Relaxed surfaces of HfGe2 (Pmmn)

Miller indices refer to the conventional cell with roughly a = 3.8 Å, b = 3.8 Å, c = 15.1 Å. A slab's termination, or an adsorbate's site, needn't be the most stable one. Unless it was free, the lattice is the bulk crystal's, which may come from another functional.

A (001) slab (8 Ge and 4 Hf atoms), relaxed in r2SCAN:
12
Lattice="3.7959 0 0 0 3.8491 0 0 0 27.3811" pbc="T T F"
Ge 0.949 0.962 7.395
Ge 2.847 2.887 7.402
Hf 2.847 0.962 9.745
Ge 0.949 2.887 10.116
Ge 2.847 2.887 12.05
Hf 0.949 0.962 12.598
Hf 2.847 2.887 14.783
Ge 0.949 0.962 15.332
Ge 2.847 0.962 17.265
Hf 0.949 2.887 17.637
Ge 0.949 0.962 19.979
Ge 2.847 2.887 19.986

A (112) slab (40 Ge and 20 Hf atoms), relaxed in r2SCAN:
60
Lattice="5.406 0 0 -0.0753 15.8007 0 0 0 26.229" pbc="T T F"
Ge -0.022 15.644 7.402
Ge 2.72 8.068 7.548
Ge 5.28 8.02 7.603
Ge 4.07 4.899 7.837
Ge 3.992 13.545 7.813
Hf 2.689 0.258 7.923
Ge 2.594 2.913 8.189
Ge 2.654 10.576 8.187
Hf 1.253 13.021 8.153
Hf 1.338 5.656 8.31
Ge -0.048 10.489 8.341
Hf 5.333 2.367 8.514
Ge -0.011 7.182 10.13
Ge 2.731 7.215 10.06
Ge 2.663 14.655 10.123
Hf 5.332 15.212 10.222
Hf 3.951 11.95 10.435
Ge 1.396 4.005 10.454
Hf 4.069 4.8 10.731
Ge 2.612 9.574 10.841
Ge 1.25 12.561 10.758
Hf 2.692 1.488 10.918
Ge -0.028 9.553 10.88
Ge 5.381 1.974 11.142
Ge -0.064 13.819 12.608
Ge 2.718 6.26 12.725
Ge -0.018 6.265 12.763
Hf 2.628 14.306 12.776
Ge 4.071 3.223 13.035
Hf 1.303 10.974 12.967
Ge 4.001 11.653 13.194
Hf 1.363 3.902 13.262
Hf 0.037 0.57 13.453
Ge 2.684 8.611 13.466
Ge 5.354 8.616 13.504
Ge 2.729 1.057 13.621
Ge 2.691 12.902 15.087
Ge 2.693 5.323 15.349
Hf -0.027 13.388 15.311
Ge 0.053 5.302 15.388
Ge 1.416 2.315 15.471
Hf 4.002 10.076 15.498
Hf 4.12 2.926 15.794
Ge 1.269 10.871 15.775
Hf 2.664 15.465 16.007
Ge 0.003 0.221 16.106
Ge 2.676 7.694 16.099
Ge 5.34 7.661 16.169
Hf 2.738 12.51 17.715
Ge 2.713 4.387 17.888
Hf 1.327 9.22 17.919
Ge 0.011 4.3 18.042
Ge 0.071 11.963 18.04
Hf 1.412 1.855 18.076
Hf -0.023 14.618 18.306
Ge 4.08 1.331 18.416
Ge 4.002 9.977 18.392
Ge 2.791 6.856 18.626
Ge 5.351 6.808 18.681
Ge 2.612 15.033 18.827

A (114) slab (40 Ge and 20 Hf atoms), relaxed in r2SCAN with the first 24 atoms held:
60
Lattice="5.406 0 0 -0.1505 18.3662 0 0 0 26.6577" pbc="T T F"
Hf 5.35 3.293 11.804
Ge 2.571 12.575 11.876
Ge 5.274 12.566 11.87
Ge 3.979 5.916 12.042
Hf 3.904 15.019 11.984
Ge 2.647 3.651 12.065
Ge 1.201 15.632 12.43
Ge 2.534 17.897 12.408
Hf 1.276 6.53 12.489
Ge 2.609 8.974 12.597
Ge 5.312 8.982 12.603
Hf 5.237 18.255 12.669
Hf 2.684 1.702 13.989
Ge 2.609 10.975 14.055
Ge 5.312 10.984 14.061
Ge 5.387 2.06 14.25
Ge 1.314 4.325 14.227
Hf 1.239 13.428 14.169
Ge 3.942 14.041 14.615
Ge -0.132 16.306 14.593
Hf 4.017 4.939 14.674
Ge -0.056 7.383 14.782
Ge 2.647 7.391 14.788
Hf 2.571 16.664 14.854
Ge 2.405 15.902 7.626
Ge -0.08 16.106 7.571
Ge 1.287 0.617 7.674
Hf 3.936 0.057 7.916
Ge 2.675 2.778 7.915
Hf 5.313 2.985 8.541
Ge -0.11 14.327 9.517
Ge 5.233 5.442 9.593
Ge 2.451 14.296 9.565
Hf 2.562 4.852 9.693
Ge 1.294 7.452 9.721
Hf 1.111 16.902 10.046
Ge 3.819 17.04 10.185
Ge 5.307 1.028 10.267
Hf 3.98 8.04 10.387
Ge -0.033 10.508 10.396
Ge 2.516 10.522 10.391
Hf 2.599 1.483 10.472
Hf 0.066 0.108 16.186
Ge -0.001 9.435 16.267
Ge 2.548 9.449 16.261
Hf 3.941 11.917 16.27
Ge 2.765 0.563 16.391
Ge 4.102 2.917 16.473
Hf 1.404 3.055 16.611
Ge 1.221 12.506 16.936
Hf -0.047 15.106 16.965
Ge 2.625 5.63 17.141
Ge 0.064 5.661 17.093
Ge 2.688 14.515 17.065
Hf 2.607 16.972 18.117
Hf 4.135 1.534 18.742
Ge 5.246 17.179 18.743
Ge 1.378 0.974 18.983
Ge 0.11 4.056 19.032
Ge 2.595 3.851 19.087

A (110) slab (32 Ge and 16 Hf atoms), relaxed in r2SCAN:
48
Lattice="5.406 0 0 0 14.8473 0 0 0 25.8109" pbc="T T F"
Ge 1.388 3.304 7.51
Hf 4.084 3.869 7.871
Ge 5.37 1.432 8.472
Ge 2.631 6.096 8.63
Ge 0.028 6.106 8.652
Ge 2.772 13.162 8.709
Ge 0.006 8.65 8.877
Ge 2.561 8.67 8.946
Hf 2.684 1.071 9.002
Hf 5.4 13.719 9.099
Ge 1.349 11.428 9.909
Hf 4.03 10.736 10.177
Hf 1.373 4.046 10.318
Ge 4.105 3.306 10.398
Ge 2.779 6.168 11.388
Ge 5.376 6.159 11.388
Hf 0.02 1.042 11.517
Ge 0.01 8.642 11.532
Hf 2.757 13.728 11.512
Ge 2.69 1.576 11.617
Ge 2.765 8.641 11.579
Ge 0.088 13.17 11.663
Hf 1.387 10.698 12.804
Ge 4.074 11.404 12.839
Ge 1.407 3.444 12.972
Hf 4.095 4.149 13.007
Ge 5.393 1.677 14.148
Ge 2.716 6.206 14.232
Ge 2.792 13.272 14.194
Hf 2.724 1.12 14.299
Ge 0.066 6.206 14.279
Hf 0.056 13.806 14.294
Ge 0.105 8.689 14.423
Ge 2.702 8.679 14.423
Ge 1.376 11.541 15.413
Hf 4.108 10.801 15.493
Hf 1.451 4.111 15.634
Ge 4.132 3.42 15.902
Hf 0.081 1.128 16.712
Hf 2.797 13.777 16.809
Ge 0.069 6.198 16.934
Ge 2.92 6.178 16.865
Ge 2.709 1.685 17.102
Ge 0.047 8.742 17.159
Ge 2.85 8.752 17.181
Ge 0.112 13.415 17.339
Hf 1.398 10.978 17.939
Ge 4.093 11.543 18.301
